Relaxed structures from a DFT study of O at the Σ11 (113)[1-10] symmetric tilt grain boundary in fcc Cu

They can include metastable forms and reference structures, such as a clean host or a free molecule. Learned potentials proposed many of the starting structures, and made any amorphous part.

A bicrystal and its third vector (Cu176O), relaxed in r2SCAN:
177
Lattice="5.0567 -8.3857 0 5.0567 8.3857 0 0.0001 0 24.0575" pbc="T T T"
Cu 5.698 -6.261 0
Cu 1.904 -2.069 0
Cu 4.432 -2.069 0
Cu 6.96 -2.073 0
Cu 3.167 2.124 0
Cu 5.695 2.12 0
Cu 8.226 2.12 0
Cu 4.432 6.317 0
Cu 3.169 -3.988 1.196
Cu 5.697 -3.987 1.196
Cu 1.904 0.205 1.196
Cu 4.429 0.205 1.195
Cu 6.961 0.203 1.195
Cu 9.492 0.205 1.195
Cu 3.168 4.398 1.196
Cu 5.696 4.398 1.196
Cu 4.434 -5.905 2.203
Cu 3.168 -1.712 2.204
Cu 5.696 -1.711 2.203
Cu 8.226 -1.711 2.203
Cu 1.904 2.482 2.205
Cu 4.431 2.48 2.203
Cu 6.961 2.48 2.201
Cu 5.697 6.674 2.204
Cu 4.435 -3.616 3.328
Cu 6.961 -3.614 3.327
Cu 0.641 0.578 3.328
Cu 3.167 0.578 3.328
Cu 5.694 0.577 3.327
Cu 8.228 0.577 3.327
Cu 4.431 4.77 3.328
Cu 6.961 4.769 3.326
Cu 5.698 -5.526 4.375
Cu 1.904 -1.333 4.371
Cu 4.433 -1.334 4.371
Cu 6.961 -1.334 4.374
Cu 3.168 2.86 4.375
Cu 5.696 2.859 4.37
Cu 8.227 2.859 4.37
Cu 4.433 7.052 4.371
Cu 3.17 -3.234 5.469
Cu 5.699 -3.234 5.475
Cu 1.905 0.959 5.474
Cu 4.433 0.958 5.472
Cu 6.961 0.958 5.466
Cu 9.49 0.958 5.472
Cu 3.167 5.152 5.474
Cu 5.696 5.152 5.469
Cu 4.433 -5.145 6.529
Cu 6.962 -5.14 6.535
Cu 0.641 -0.952 6.526
Cu 3.169 -0.952 6.526
Cu 5.697 -0.951 6.528
Cu 8.226 -0.951 6.528
Cu 4.433 3.241 6.529
Cu 6.962 3.241 6.523
Cu 5.692 -7.046 7.626
Cu 1.905 -2.855 7.62
Cu 4.435 -2.855 7.627
Cu 6.962 -2.846 7.637
Cu 3.175 1.339 7.626
Cu 5.701 1.341 7.625
Cu 8.222 1.341 7.625
Cu 4.432 5.531 7.627
Cu 3.166 -4.767 8.672
Cu 5.691 -4.755 8.684
Cu 1.905 -0.577 8.673
Cu 4.443 -0.573 8.67
Cu 6.962 -0.569 8.676
Cu 9.481 -0.573 8.67
Cu 3.176 3.631 8.684
Cu 5.701 3.619 8.672
Cu 1.906 1.746 9.742
Cu 4.425 -6.664 9.801
Cu 3.167 -2.498 9.798
Cu 5.696 -2.467 9.81
Cu 8.229 -2.467 9.81
Cu 4.443 1.722 9.801
Cu 6.962 1.711 9.804
Cu 5.7 5.887 9.798
Cu 4.421 -4.386 10.822
Cu 6.962 -4.366 10.818
Cu 0.573 -0.257 10.766
Cu 3.238 -0.256 10.766
Cu 5.713 -0.201 10.826
Cu 8.212 -0.201 10.826
Cu 4.447 4 10.822
Cu 6.962 3.967 10.818
Cu 5.635 -6.178 12.029
Cu 1.906 -2.237 12.029
Cu 4.443 -2.134 12.029
Cu 6.963 -2.113 12.029
O 1.905 0.643 12.029
Cu 5.711 2.07 12.029
Cu 8.214 2.07 12.029
Cu 3.233 2.207 12.029
Cu 4.425 6.252 12.029
Cu 4.422 -4.386 13.236
Cu 6.963 -4.366 13.24
Cu 5.713 -0.201 13.232
Cu 8.211 -0.201 13.232
Cu 4.447 3.999 13.236
Cu 6.963 3.966 13.24
Cu 0.572 -0.257 13.292
Cu 3.238 -0.257 13.292
Cu 5.696 -2.467 14.248
Cu 8.229 -2.467 14.248
Cu 4.424 -6.664 14.257
Cu 3.168 -2.499 14.26
Cu 1.905 1.746 14.317
Cu 4.443 1.721 14.257
Cu 6.962 1.711 14.254
Cu 5.701 5.887 14.26
Cu 3.166 -4.767 15.386
Cu 5.691 -4.755 15.374
Cu 1.905 -0.577 15.385
Cu 4.443 -0.574 15.387
Cu 6.962 -0.569 15.382
Cu 9.481 -0.573 15.387
Cu 3.176 3.631 15.374
Cu 5.701 3.618 15.386
Cu 5.692 -7.047 16.432
Cu 1.905 -2.855 16.438
Cu 4.435 -2.855 16.431
Cu 6.962 -2.846 16.421
Cu 3.175 1.339 16.432
Cu 5.701 1.34 16.433
Cu 8.222 1.34 16.433
Cu 4.432 5.531 16.431
Cu 4.433 -5.145 17.529
Cu 6.962 -5.14 17.523
Cu 0.641 -0.953 17.532
Cu 3.169 -0.953 17.532
Cu 5.697 -0.951 17.53
Cu 8.226 -0.951 17.53
Cu 4.433 3.241 17.529
Cu 6.962 3.241 17.535
Cu 3.17 -3.234 18.589
Cu 5.699 -3.234 18.583
Cu 1.905 0.959 18.584
Cu 4.433 0.958 18.586
Cu 6.961 0.957 18.592
Cu 9.49 0.958 18.586
Cu 3.167 5.152 18.583
Cu 5.696 5.151 18.589
Cu 5.698 -5.526 19.683
Cu 1.904 -1.334 19.687
Cu 4.433 -1.334 19.687
Cu 6.961 -1.334 19.684
Cu 3.168 2.859 19.683
Cu 5.696 2.859 19.688
Cu 8.226 2.859 19.688
Cu 4.433 7.051 19.687
Cu 4.434 -3.616 20.73
Cu 6.961 -3.614 20.731
Cu 0.641 0.578 20.73
Cu 3.167 0.578 20.73
Cu 5.694 0.577 20.731
Cu 8.227 0.577 20.731
Cu 4.431 4.77 20.73
Cu 6.961 4.769 20.732
Cu 4.434 -5.906 21.854
Cu 3.168 -1.712 21.854
Cu 5.696 -1.711 21.855
Cu 8.226 -1.711 21.855
Cu 1.904 2.482 21.853
Cu 4.431 2.48 21.854
Cu 6.961 2.48 21.857
Cu 5.697 6.673 21.854
Cu 3.169 -3.988 22.862
Cu 5.697 -3.988 22.862
Cu 1.904 0.205 22.862
Cu 4.429 0.205 22.863
Cu 6.961 0.203 22.863
Cu 9.492 0.205 22.863
Cu 3.168 4.398 22.862
Cu 5.695 4.398 22.862

A bicrystal and its third vector (Cu66O), relaxed in r2SCAN:
67
Lattice="3.7926 -4.1928 0.0001 3.7926 4.1928 -0.0001 0 -0.0006 24.2238" pbc="T T T"
Cu 1.9 -2.065 0.001
Cu 4.427 -2.065 0.001
Cu 3.164 2.129 0.001
Cu 1.9 0.211 1.197
Cu 4.427 0.211 1.197
Cu 6.956 0.211 1.197
Cu 3.164 -1.706 2.208
Cu 5.692 -1.707 2.208
Cu 4.428 2.485 2.208
Cu 0.635 0.58 3.334
Cu 3.164 0.581 3.338
Cu 5.693 0.58 3.334
Cu 1.9 -1.331 4.386
Cu 4.427 -1.331 4.386
Cu 3.164 2.861 4.382
Cu 3.164 -3.233 5.483
Cu 1.899 0.959 5.485
Cu 4.428 0.959 5.485
Cu 5.694 -0.952 6.545
Cu 4.426 3.241 6.545
Cu 3.164 -0.951 6.555
Cu 4.433 -2.856 7.644
Cu 3.164 1.343 7.647
Cu 5.687 1.336 7.644
Cu 1.897 -0.572 8.705
Cu 4.43 -0.572 8.705
Cu 6.956 -0.567 8.701
Cu 3.164 -2.46 9.773
Cu 1.907 1.707 9.837
Cu 4.421 1.707 9.837
Cu 0.688 -0.246 10.821
Cu 5.64 -0.246 10.821
Cu 3.164 -0.216 10.875
Cu 1.836 -2.022 12.112
Cu 4.493 -2.023 12.112
O 6.956 0.636 12.114
Cu 3.164 1.965 12.113
Cu 3.164 -0.217 13.35
Cu 0.688 -0.247 13.405
Cu 5.639 -0.247 13.404
Cu 1.907 1.706 14.388
Cu 4.421 1.706 14.388
Cu 3.164 -2.461 14.452
Cu 1.897 -0.574 15.52
Cu 4.43 -0.574 15.52
Cu 6.956 -0.568 15.524
Cu 4.433 -2.858 16.581
Cu 3.164 1.342 16.578
Cu 5.687 1.335 16.581
Cu 3.164 -0.952 17.67
Cu 5.694 -0.953 17.68
Cu 4.426 3.24 17.68
Cu 3.164 -3.234 18.742
Cu 1.899 0.957 18.74
Cu 4.428 0.957 18.74
Cu 1.9 -1.333 19.839
Cu 4.427 -1.333 19.839
Cu 3.164 2.86 19.843
Cu 0.634 0.579 20.891
Cu 3.163 0.579 20.887
Cu 5.693 0.579 20.891
Cu 3.163 -1.708 22.017
Cu 5.692 -1.709 22.017
Cu 4.427 2.484 22.017
Cu 1.9 0.21 23.028
Cu 4.427 0.21 23.028
Cu 6.956 0.21 23.028

A bicrystal and its third vector (Cu44O), relaxed in r2SCAN:
45
Lattice="5.0567 0 0.0002 -1.2642 4.1928 -0.0006 0.0007 -0.003 24.2761" pbc="T T T"
Cu 0.638 2.114 0
Cu 3.164 2.114 0
Cu 1.901 0.196 1.195
Cu 4.43 0.197 1.196
Cu -0.627 2.473 2.204
Cu 1.901 2.472 2.203
Cu 0.637 0.572 3.329
Cu 3.163 0.571 3.327
Cu 0.637 2.857 4.373
Cu 3.162 2.857 4.374
Cu 1.9 0.958 5.472
Cu 4.426 0.958 5.469
Cu -0.629 3.243 6.529
Cu 1.898 3.246 6.535
Cu 0.638 1.343 7.621
Cu 3.158 1.343 7.625
Cu 0.635 3.627 8.692
Cu 3.16 3.631 8.683
Cu 1.9 1.716 9.822
Cu 4.419 1.726 9.751
Cu -0.594 3.942 10.805
Cu 1.866 3.945 10.828
O 4.509 0.665 12.138
Cu 3.079 2.066 12.139
Cu 0.689 2.203 12.14
Cu 1.866 3.946 13.449
Cu -0.595 3.943 13.471
Cu 1.9 1.715 14.455
Cu 4.419 1.726 14.526
Cu 0.635 3.626 15.584
Cu 3.16 3.63 15.594
Cu 0.638 1.341 16.656
Cu 3.159 1.341 16.652
Cu -0.628 3.241 17.748
Cu 1.898 3.244 17.742
Cu 1.9 0.955 18.805
Cu 4.426 0.955 18.808
Cu 0.638 2.853 19.903
Cu 3.163 2.853 19.903
Cu 0.638 0.568 20.948
Cu 3.164 0.568 20.95
Cu -0.626 2.469 22.072
Cu 1.902 2.468 22.074
Cu 1.902 0.191 23.081
Cu 4.431 0.192 23.08
